Relaxed structures from a DFT study of Mn at the coincidence interface of Cu(111) with bcc Ta(110)

They can include metastable forms and reference structures, such as a clean host or a free molecule. Learned potentials proposed many of the starting structures, and made any amorphous part.

A slab (Cu97MnTa40, net moment 4.2 μB), relaxed in r2SCAN with the first 24 atoms held:
138
Lattice="7.5846 4.379 0 -2.5282 8.7579 0 0 0 34.55" pbc="T T F"
Ta 2.571 2.145 13.294
Ta 0.338 3.872 13.345
Ta 3.619 4.77 13.299
Ta 6.896 5.652 13.312
Ta 4.634 7.392 13.348
Ta -0.975 8.268 13.334
Ta 3.338 11.817 13.331
Ta 1.357 6.507 13.406
Ta 2.33 9.189 13.396
Ta 5.619 10.016 13.38
Cu 1.108 2.26 15.534
Cu 3.913 2.434 15.518
Cu 2.27 4.449 15.52
Cu 5.094 4.63 15.534
Cu 7.554 4.444 15.601
Cu 3.554 6.615 15.607
Cu 6.22 6.824 15.617
Cu 0.084 9.008 15.596
Cu -1.296 6.775 15.698
Cu 4.904 8.844 15.705
Cu 3.815 10.988 15.722
Cu -0.196 4.642 15.753
Cu 1.112 6.769 15.916
Cu 2.482 8.844 15.901
Ta 0.951 1.712 6.494
Ta 4.236 2.577 6.499
Ta 1.959 4.342 6.499
Ta 5.245 5.207 6.495
Ta -0.32 6.087 6.51
Ta 2.972 6.967 6.509
Ta 6.254 7.839 6.503
Ta 0.694 8.709 6.508
Ta 3.988 9.59 6.511
Ta 5 12.218 6.502
Ta 2.592 2.144 8.711
Ta 0.313 3.901 8.725
Ta 3.602 4.774 8.712
Ta 6.89 5.65 8.712
Ta 1.326 6.526 8.744
Ta 4.611 7.402 8.734
Ta -0.944 8.273 8.732
Ta 2.341 9.15 8.742
Ta 5.627 10.027 8.745
Ta 3.355 11.777 8.722
Ta 0.955 1.706 11.03
Ta 4.231 2.579 11.037
Ta 1.962 4.342 11.039
Ta 5.24 5.213 11.033
Ta -0.312 6.076 11.094
Ta 2.966 6.973 11.077
Ta 6.252 7.836 11.064
Ta 0.702 8.705 11.075
Ta 3.981 9.598 11.086
Ta 5.002 12.217 11.054
Cu 3.727 3.844 17.624
Cu -0.076 1.615 17.684
Cu 2.477 1.67 17.659
Cu 1.169 3.799 17.704
Cu 6.257 3.813 17.702
Cu 4.982 6 17.691
Cu -1.31 8.219 17.736
Cu 2.445 5.965 17.788
Cu 3.728 8.139 17.84
Cu 6.232 8.173 17.792
Cu 2.458 10.405 17.785
Cu 5.001 10.359 17.796
Cu -0.106 5.995 17.875
Cu 1.172 8.216 17.881
Cu 1.206 0.914 19.78
Cu -0.06 3.08 19.808
Cu 2.473 3.103 19.763
Cu 4.988 3.105 19.791
Cu 1.194 5.261 19.848
Cu 3.737 5.272 19.797
Cu 6.263 5.28 19.782
Cu 4.99 7.444 19.849
Cu 3.71 9.649 19.846
Cu 1.181 9.681 19.841
Cu 4.984 11.851 19.807
Cu -1.352 5.257 19.877
Cu 2.447 7.448 19.872
Cu -0.092 7.467 19.878
Cu 1.205 2.37 21.864
Cu 3.724 2.377 21.874
Cu -0.067 4.547 21.901
Cu 2.468 4.553 21.88
Cu 4.998 4.553 21.863
Cu 7.521 4.558 21.866
Cu -1.35 6.737 21.912
Cu 1.185 6.734 21.919
Cu 3.722 6.732 21.9
Cu 6.26 6.739 21.884
Cu -0.079 8.939 21.896
Cu 2.442 8.932 21.899
Cu 4.973 8.921 21.911
Cu 3.718 11.122 21.883
Cu -0.065 1.631 23.947
Cu 2.458 1.633 23.947
Cu 3.729 3.819 23.944
Cu 6.256 3.814 23.942
Cu 4.992 5.995 23.944
Cu 1.205 3.819 23.95
Cu -0.073 6.006 23.971
Cu 2.461 6.005 23.968
Cu -1.339 8.198 23.958
Cu 1.182 8.198 23.965
Cu 3.704 8.197 23.956
Cu 6.259 8.198 23.954
Cu 2.452 10.39 23.952
Cu 4.978 10.378 23.97
Cu 1.2 0.893 26.015
Cu -0.041 3.082 26.021
Cu 2.466 3.08 26.01
Cu 4.986 3.1 26.009
Cu -1.327 5.297 26.035
Cu 1.189 5.274 26.022
Cu 3.705 5.259 26.024
Cu 6.271 5.259 26.017
Cu -0.079 7.477 26.024
Cu 2.424 7.465 26.031
Cu 1.192 9.665 26.017
Cu 3.704 9.68 26.028
Cu 4.987 11.841 26.018
Mn 4.983 7.466 26.073
Cu 1.206 2.356 28.062
Cu 3.728 2.362 28.058
Cu -0.08 4.543 28.067
Cu 2.448 4.542 28.063
Cu 7.525 4.549 28.063
Cu 4.986 4.558 28.055
Cu -1.336 6.749 28.075
Cu 1.179 6.732 28.072
Cu 3.702 6.73 28.131
Cu 6.264 6.731 28.125
Cu -0.064 8.93 28.067
Cu 2.46 8.927 28.065
Cu 4.981 8.945 28.132
Cu 3.72 11.133 28.065

A slab (Cu97MnTa40, net moment 4.5 μB), relaxed in r2SCAN with the first 24 atoms held:
138
Lattice="7.5846 4.379 0 -2.5282 8.7579 0 0 0 34.55" pbc="T T F"
Ta 2.571 2.145 13.294
Ta 0.338 3.872 13.345
Ta 3.619 4.77 13.299
Ta 6.896 5.652 13.312
Ta 4.634 7.392 13.348
Ta -0.975 8.268 13.334
Ta 3.338 11.817 13.331
Ta 1.357 6.507 13.406
Ta 2.33 9.189 13.396
Ta 5.619 10.016 13.38
Cu 1.108 2.26 15.534
Cu 3.913 2.434 15.518
Cu 2.27 4.449 15.52
Cu 5.094 4.63 15.534
Cu 7.554 4.444 15.601
Cu 3.554 6.615 15.607
Cu 6.22 6.824 15.617
Cu 0.084 9.008 15.596
Cu -1.296 6.775 15.698
Cu 4.904 8.844 15.705
Cu 3.815 10.988 15.722
Cu -0.196 4.642 15.753
Cu 1.112 6.769 15.916
Cu 2.482 8.844 15.901
Ta 0.951 1.712 6.494
Ta 4.236 2.576 6.497
Ta 1.959 4.342 6.498
Ta 5.245 5.207 6.495
Ta -0.32 6.087 6.509
Ta 2.972 6.966 6.509
Ta 6.254 7.838 6.502
Ta 0.694 8.709 6.507
Ta 3.988 9.589 6.51
Ta 4.999 12.217 6.501
Ta 2.593 2.144 8.711
Ta 0.313 3.901 8.725
Ta 3.601 4.774 8.712
Ta 6.89 5.65 8.711
Ta 1.326 6.526 8.743
Ta 4.612 7.402 8.733
Ta -0.944 8.273 8.731
Ta 2.342 9.15 8.742
Ta 5.626 10.027 8.744
Ta 3.355 11.777 8.721
Ta 0.956 1.706 11.03
Ta 4.232 2.579 11.037
Ta 1.962 4.342 11.04
Ta 5.24 5.213 11.033
Ta -0.312 6.076 11.094
Ta 2.966 6.974 11.076
Ta 6.252 7.835 11.064
Ta 0.702 8.704 11.075
Ta 3.982 9.598 11.086
Ta 5.002 12.217 11.054
Cu 3.726 3.844 17.624
Cu -0.077 1.616 17.683
Cu 2.477 1.67 17.659
Cu 1.169 3.799 17.703
Cu 6.256 3.814 17.702
Cu 4.981 6.002 17.691
Cu -1.31 8.219 17.736
Cu 2.442 5.965 17.79
Cu 3.728 8.14 17.841
Cu 6.231 8.173 17.793
Cu 2.458 10.407 17.786
Cu 5 10.359 17.797
Cu -0.107 5.995 17.875
Cu 1.171 8.217 17.881
Cu 1.206 0.915 19.777
Cu -0.061 3.08 19.809
Cu 2.473 3.103 19.761
Cu 4.988 3.108 19.793
Cu 3.734 5.274 19.797
Cu 6.262 5.282 19.782
Cu 3.709 9.65 19.848
Cu 1.183 9.68 19.843
Cu 4.983 11.851 19.806
Cu -1.354 5.257 19.878
Cu 1.19 5.26 19.851
Cu 2.446 7.449 19.873
Cu 4.988 7.445 19.853
Cu -0.094 7.467 19.877
Cu 1.205 2.37 21.86
Cu 3.724 2.378 21.872
Cu -0.076 4.544 21.909
Cu 2.464 4.552 21.876
Cu 4.995 4.561 21.866
Cu 7.521 4.56 21.862
Cu -1.353 6.739 21.911
Cu 1.18 6.734 21.916
Cu 3.719 6.735 21.904
Cu 6.258 6.741 21.888
Cu -0.078 8.94 21.894
Cu 2.447 8.93 21.908
Cu 4.971 8.923 21.918
Cu 3.717 11.126 21.883
Cu -0.064 1.632 23.94
Cu 2.459 1.637 23.943
Cu 1.196 3.818 23.949
Cu 3.726 3.824 23.939
Cu 6.253 3.822 23.938
Cu -0.081 6.005 23.97
Cu 2.454 6.005 23.958
Cu 4.989 6.009 23.953
Cu -1.339 8.201 23.954
Cu 1.186 8.197 23.963
Cu 3.713 8.194 23.973
Cu 6.244 8.195 23.971
Cu 2.454 10.39 23.952
Cu 4.976 10.385 23.971
Cu 1.191 0.904 26.009
Cu -0.074 3.091 26.012
Cu 2.456 3.095 26.005
Cu 4.981 3.093 25.999
Cu -1.346 5.277 26.042
Cu 1.192 5.282 26.013
Cu 3.722 5.28 26.005
Cu 6.251 5.276 26.001
Cu -0.073 7.471 26.016
Cu 2.453 7.47 26.022
Cu 4.981 7.474 26.037
Cu 1.187 9.663 26.008
Cu 3.719 9.657 26.037
Cu 4.982 11.848 26.014
Cu 4.98 4.563 28.049
Cu 1.196 2.359 28.055
Cu 3.718 2.371 28.05
Cu -0.038 4.547 28.062
Cu 2.462 4.54 28.053
Cu 7.516 4.547 28.056
Cu 1.186 6.74 28.066
Cu 3.695 6.715 28.061
Cu 6.268 6.713 28.055
Cu -1.321 6.772 28.064
Cu -0.08 8.945 28.057
Cu 2.414 8.933 28.063
Cu 3.699 11.154 28.057
Mn 4.979 8.931 28.308

A slab (Cu98MnTa40, net moment 3.2 μB), relaxed in r2SCAN with the first 24 atoms held:
139
Lattice="7.5846 4.379 0 -2.5282 8.7579 0 0 0 34.55" pbc="T T F"
Ta 2.571 2.145 13.294
Ta 0.338 3.872 13.345
Ta 3.619 4.77 13.299
Ta 6.896 5.652 13.312
Ta 4.634 7.392 13.348
Ta -0.975 8.268 13.334
Ta 3.338 11.817 13.331
Ta 1.357 6.507 13.406
Ta 2.33 9.189 13.396
Ta 5.619 10.016 13.38
Cu 1.108 2.26 15.534
Cu 3.913 2.434 15.518
Cu 2.27 4.449 15.52
Cu 5.094 4.63 15.534
Cu 7.554 4.444 15.601
Cu 3.554 6.615 15.607
Cu 6.22 6.824 15.617
Cu 0.084 9.008 15.596
Cu -1.296 6.775 15.698
Cu 4.904 8.844 15.705
Cu 3.815 10.988 15.722
Cu -0.196 4.642 15.753
Cu 1.112 6.769 15.916
Cu 2.482 8.844 15.901
Mn 5.626 10.027 4.499
Ta 0.954 1.709 6.469
Ta 4.225 2.592 6.482
Ta 1.969 4.327 6.483
Ta 5.242 5.209 6.47
Ta -0.264 6.106 6.522
Ta 2.963 6.942 6.487
Ta 6.249 7.862 6.454
Ta 0.704 8.734 6.486
Ta 3.932 9.569 6.522
Ta 5.004 12.193 6.453
Ta 2.592 2.144 8.706
Ta 0.312 3.893 8.719
Ta 3.602 4.774 8.707
Ta 6.89 5.649 8.685
Ta 4.614 7.397 8.725
Ta -0.947 8.278 8.723
Ta 3.355 11.783 8.716
Ta 1.336 6.527 8.765
Ta 2.332 9.148 8.763
Ta 5.627 10.027 8.753
Ta 0.952 1.706 11.02
Ta 4.232 2.581 11.035
Ta 1.962 4.34 11.038
Ta 5.244 5.213 11.023
Ta -0.313 6.075 11.092
Ta 2.969 6.973 11.077
Ta 6.252 7.838 11.062
Ta 0.699 8.705 11.075
Ta 3.982 9.599 11.085
Ta 5.002 12.215 11.052
Cu 3.726 3.844 17.624
Cu -0.077 1.615 17.683
Cu 2.477 1.67 17.659
Cu 1.169 3.799 17.704
Cu 6.255 3.814 17.702
Cu 4.982 6.001 17.691
Cu -1.31 8.219 17.736
Cu 2.443 5.965 17.789
Cu 3.728 8.14 17.84
Cu 6.231 8.173 17.793
Cu 2.457 10.407 17.786
Cu 5 10.359 17.796
Cu -0.107 5.995 17.875
Cu 1.171 8.217 17.88
Cu 1.206 0.915 19.778
Cu -0.061 3.08 19.809
Cu 2.473 3.103 19.762
Cu 4.987 3.108 19.794
Cu 3.735 5.273 19.797
Cu 6.261 5.281 19.781
Cu 1.182 9.681 19.844
Cu 3.708 9.651 19.847
Cu 4.983 11.852 19.805
Cu -1.354 5.257 19.877
Cu 1.191 5.26 19.85
Cu 2.446 7.449 19.873
Cu 4.988 7.445 19.851
Cu -0.093 7.468 19.877
Cu 1.206 2.37 21.861
Cu 3.724 2.378 21.875
Cu -0.074 4.545 21.906
Cu 2.465 4.552 21.878
Cu 4.995 4.561 21.868
Cu 7.521 4.56 21.862
Cu -1.352 6.739 21.908
Cu 1.182 6.735 21.917
Cu 3.719 6.734 21.902
Cu 6.258 6.739 21.886
Cu -0.078 8.94 21.895
Cu 2.446 8.931 21.907
Cu 4.971 8.923 21.912
Cu 3.717 11.127 21.881
Cu -0.063 1.631 23.94
Cu 2.46 1.635 23.947
Cu 1.197 3.817 23.949
Cu 3.727 3.823 23.945
Cu 6.253 3.823 23.941
Cu -0.08 6.004 23.968
Cu 2.454 6.003 23.961
Cu 4.988 6.007 23.953
Cu -1.339 8.2 23.954
Cu 1.185 8.197 23.966
Cu 3.712 8.193 23.966
Cu 6.245 8.194 23.962
Cu 2.454 10.391 23.953
Cu 4.976 10.385 23.962
Cu 1.193 0.905 26.008
Cu -0.072 3.092 26.009
Cu 2.458 3.095 26.008
Cu 4.986 3.095 26.007
Cu -1.343 5.279 26.021
Cu 1.188 5.28 26.017
Cu 3.72 5.283 26.013
Cu 6.251 5.283 26.006
Cu -0.078 7.471 26.02
Cu 2.449 7.469 26.021
Cu 4.98 7.47 26.018
Cu 1.189 9.662 26.014
Cu 3.713 9.659 26.018
Cu 4.981 11.851 26.012
Cu 1.191 2.367 28.05
Cu 4.984 4.556 28.05
Cu 3.719 2.367 28.052
Cu -0.076 4.554 28.058
Cu 2.454 4.555 28.054
Cu 7.511 4.556 28.05
Cu -1.341 6.745 28.06
Cu 1.187 6.744 28.062
Cu 3.716 6.744 28.059
Cu 6.246 6.745 28.052
Cu -0.075 8.935 28.057
Cu 2.451 8.934 28.06
Cu 4.979 8.933 28.061
Cu 3.717 11.124 28.055

A slab (Cu98MnTa40, net moment 4.9 μB), relaxed in r2SCAN with the first 24 atoms held:
139
Lattice="7.5846 4.379 0 -2.5282 8.7579 0 0 0 34.55" pbc="T T F"
Ta 2.571 2.145 13.294
Ta 0.338 3.872 13.345
Ta 3.619 4.77 13.299
Ta 6.896 5.652 13.312
Ta 4.634 7.392 13.348
Ta -0.975 8.268 13.334
Ta 3.338 11.817 13.331
Ta 1.357 6.507 13.406
Ta 2.33 9.189 13.396
Ta 5.619 10.016 13.38
Cu 1.108 2.26 15.534
Cu 3.913 2.434 15.518
Cu 2.27 4.449 15.52
Cu 5.094 4.63 15.534
Cu 7.554 4.444 15.601
Cu 3.554 6.615 15.607
Cu 6.22 6.824 15.617
Cu 0.084 9.008 15.596
Cu -1.296 6.775 15.698
Cu 4.904 8.844 15.705
Cu 3.815 10.988 15.722
Cu -0.196 4.642 15.753
Cu 1.112 6.769 15.916
Cu 2.482 8.844 15.901
Ta 0.951 1.712 6.493
Ta 4.236 2.577 6.498
Ta 1.958 4.342 6.498
Ta 5.245 5.207 6.495
Ta -0.32 6.087 6.51
Ta 2.971 6.967 6.508
Ta 6.254 7.839 6.502
Ta 0.694 8.71 6.507
Ta 3.988 9.59 6.511
Ta 4.999 12.218 6.501
Ta 2.593 2.145 8.711
Ta 0.312 3.901 8.725
Ta 3.602 4.774 8.712
Ta 6.89 5.651 8.711
Ta 1.326 6.526 8.744
Ta 4.611 7.402 8.733
Ta -0.944 8.273 8.731
Ta 2.341 9.151 8.742
Ta 5.627 10.027 8.744
Ta 3.355 11.777 8.721
Ta 0.956 1.706 11.03
Ta 4.232 2.579 11.036
Ta 1.962 4.342 11.039
Ta 5.24 5.213 11.033
Ta -0.312 6.077 11.094
Ta 2.965 6.973 11.076
Ta 6.252 7.835 11.064
Ta 0.701 8.705 11.075
Ta 3.981 9.598 11.086
Ta 5.002 12.217 11.054
Cu 3.728 3.844 17.621
Cu -0.074 1.615 17.683
Cu 2.478 1.668 17.66
Cu 1.17 3.798 17.704
Cu 6.259 3.813 17.702
Cu 4.984 6.002 17.691
Cu -1.308 8.217 17.736
Cu 2.443 5.965 17.789
Cu 3.73 8.139 17.842
Cu 6.232 8.173 17.794
Cu 2.46 10.405 17.787
Cu 5.002 10.358 17.798
Cu -0.107 5.995 17.877
Cu 1.172 8.214 17.881
Cu 1.21 0.913 19.778
Cu -0.057 3.08 19.809
Cu 2.477 3.102 19.757
Cu 4.992 3.107 19.79
Cu 1.192 5.259 19.849
Cu 3.739 5.273 19.793
Cu 6.267 5.282 19.78
Cu 1.187 9.676 19.843
Cu 4.987 11.852 19.808
Cu -1.352 5.256 19.883
Cu 2.449 7.448 19.875
Cu 4.992 7.445 19.855
Cu -0.09 7.466 19.881
Cu 3.712 9.648 19.851
Cu 1.213 2.369 21.859
Cu 3.73 2.375 21.866
Cu -0.071 4.544 21.91
Cu 2.47 4.551 21.869
Cu 5.003 4.562 21.859
Cu 7.528 4.561 21.866
Cu -1.35 6.739 21.916
Cu 1.184 6.731 21.919
Cu 3.724 6.733 21.904
Cu 6.266 6.74 21.89
Cu -0.072 8.936 21.9
Cu 2.451 8.926 21.912
Cu 4.975 8.921 21.924
Cu 3.722 11.125 21.881
Cu -0.049 1.636 23.945
Cu 2.47 1.632 23.943
Cu 1.204 3.818 23.944
Cu 3.735 3.823 23.921
Cu 6.262 3.826 23.935
Cu 4.999 6.009 23.948
Cu 2.461 10.387 23.949
Cu -0.081 6.005 23.972
Cu 2.46 6.003 23.956
Cu -1.334 8.202 23.967
Cu 1.193 8.189 23.973
Cu 3.718 8.19 23.983
Cu 6.252 8.192 23.978
Cu 4.977 10.387 23.976
Cu 1.208 0.913 26.025
Cu -0.053 3.093 26.027
Cu 2.473 3.094 25.987
Cu 4.993 3.095 25.985
Cu -1.342 5.278 26.032
Cu 1.191 5.281 26.005
Cu 3.731 5.277 25.99
Cu 6.268 5.288 25.995
Cu -0.074 7.468 26.031
Cu 2.462 7.456 26.041
Cu 4.985 7.46 26.039
Cu 1.2 9.653 26.008
Cu 3.715 9.662 26.037
Cu 4.979 11.854 26.029
Cu 3.732 2.336 28.039
Cu 2.437 4.569 28.032
Cu 5.024 4.57 28.029
Cu 1.223 2.378 28.092
Cu -0.075 4.558 28.067
Cu 7.529 4.564 28.062
Cu -1.342 6.744 28.069
Cu 1.188 6.74 28.074
Cu 3.728 6.719 28.104
Cu 6.268 6.747 28.066
Cu -0.064 8.927 28.068
Cu 2.462 8.92 28.074
Cu 4.982 8.93 28.072
Cu 3.71 11.132 28.095
Mn 3.734 3.849 30.005

A slab (Cu98MnTa40, net moment 4.9 μB), relaxed in r2SCAN with the first 24 atoms held:
139
Lattice="7.5846 4.379 0 -2.5282 8.7579 0 0 0 34.55" pbc="T T F"
Ta 2.571 2.145 13.294
Ta 0.338 3.872 13.345
Ta 3.619 4.77 13.299
Ta 6.896 5.652 13.312
Ta 4.634 7.392 13.348
Ta -0.975 8.268 13.334
Ta 3.338 11.817 13.331
Ta 1.357 6.507 13.406
Ta 2.33 9.189 13.396
Ta 5.619 10.016 13.38
Cu 1.108 2.26 15.534
Cu 3.913 2.434 15.518
Cu 2.27 4.449 15.52
Cu 5.094 4.63 15.534
Cu 7.554 4.444 15.601
Cu 3.554 6.615 15.607
Cu 6.22 6.824 15.617
Cu 0.084 9.008 15.596
Cu -1.296 6.775 15.698
Cu 4.904 8.844 15.705
Cu 3.815 10.988 15.722
Cu -0.196 4.642 15.753
Cu 1.112 6.769 15.916
Cu 2.482 8.844 15.901
Ta 0.951 1.711 6.494
Ta 4.236 2.576 6.497
Ta 1.959 4.341 6.498
Ta 5.245 5.207 6.495
Ta -0.32 6.086 6.509
Ta 2.972 6.966 6.508
Ta 6.254 7.838 6.503
Ta 0.695 8.709 6.507
Ta 3.988 9.589 6.51
Ta 4.999 12.217 6.502
Ta 2.593 2.144 8.711
Ta 0.313 3.901 8.725
Ta 3.601 4.774 8.712
Ta 6.89 5.65 8.712
Ta 1.326 6.526 8.743
Ta 4.612 7.402 8.734
Ta -0.944 8.273 8.731
Ta 2.342 9.15 8.742
Ta 5.626 10.027 8.744
Ta 3.355 11.777 8.721
Ta 0.956 1.707 11.03
Ta 4.232 2.579 11.037
Ta 1.962 4.342 11.04
Ta 5.24 5.213 11.033
Ta -0.312 6.076 11.094
Ta 2.966 6.973 11.076
Ta 6.252 7.836 11.064
Ta 0.702 8.704 11.075
Ta 3.981 9.598 11.086
Ta 5.002 12.218 11.054
Cu 3.728 3.845 17.622
Cu -0.077 1.616 17.682
Cu 2.477 1.669 17.658
Cu 1.169 3.799 17.703
Cu 6.257 3.814 17.703
Cu 4.983 6.002 17.691
Cu -1.311 8.217 17.737
Cu 2.443 5.966 17.79
Cu 3.728 8.14 17.842
Cu 6.23 8.174 17.794
Cu 2.459 10.406 17.787
Cu 5 10.36 17.798
Cu -0.108 5.995 17.875
Cu 1.171 8.215 17.881
Cu 1.207 0.914 19.776
Cu -0.061 3.081 19.807
Cu 2.474 3.103 19.756
Cu 4.99 3.109 19.792
Cu 1.191 5.261 19.849
Cu 3.737 5.274 19.795
Cu 6.264 5.283 19.782
Cu 1.184 9.679 19.842
Cu 4.984 11.852 19.811
Cu -1.356 5.259 19.879
Cu 2.447 7.449 19.877
Cu 4.989 7.446 19.856
Cu -0.092 7.465 19.877
Cu 3.709 9.651 19.851
Cu 1.207 2.369 21.854
Cu 3.727 2.378 21.866
Cu -0.076 4.546 21.904
Cu 2.467 4.553 21.87
Cu 5 4.564 21.865
Cu 7.524 4.561 21.868
Cu -1.351 6.739 21.915
Cu 1.182 6.732 21.922
Cu 3.721 6.733 21.907
Cu 6.26 6.741 21.89
Cu -0.077 8.936 21.892
Cu 2.446 8.93 21.911
Cu 4.971 8.924 21.919
Cu 3.718 11.128 21.886
Cu -0.059 1.634 23.944
Cu 2.463 1.632 23.929
Cu 1.196 3.821 23.933
Cu 3.734 3.827 23.928
Cu 6.258 3.829 23.947
Cu -0.082 6.006 23.978
Cu 2.456 6.001 23.963
Cu 4.995 6.009 23.96
Cu -1.335 8.2 23.962
Cu 1.185 8.194 23.971
Cu 3.712 8.193 23.975
Cu 6.245 8.198 23.969
Cu 2.454 10.393 23.953
Cu 4.976 10.387 23.974
Cu 1.2 0.905 26.005
Cu -0.069 3.098 26.006
Cu 2.462 3.095 25.968
Cu 4.989 3.101 26.002
Cu -1.337 5.279 26.04
Cu 1.187 5.276 26.015
Cu 3.728 5.278 26.01
Cu 6.255 5.284 26.024
Cu -0.075 7.476 26.041
Cu 2.451 7.462 26.03
Cu 4.982 7.471 26.027
Cu 1.188 9.66 26.008
Cu 3.711 9.661 26.026
Cu 4.985 11.852 26.023
Cu 1.165 2.352 28.032
Cu 3.751 2.35 28.031
Cu 2.455 4.587 28.039
Cu -0.059 4.547 28.098
Cu 4.97 4.545 28.089
Cu 7.509 4.552 28.063
Cu -1.333 6.746 28.074
Cu 3.721 6.748 28.069
Cu 6.242 6.742 28.064
Cu 1.186 6.752 28.075
Cu 2.458 8.931 28.068
Cu 4.988 8.934 28.07
Cu -0.073 8.955 28.099
Cu 3.727 11.123 28.064
Mn 2.462 3.082 30.005
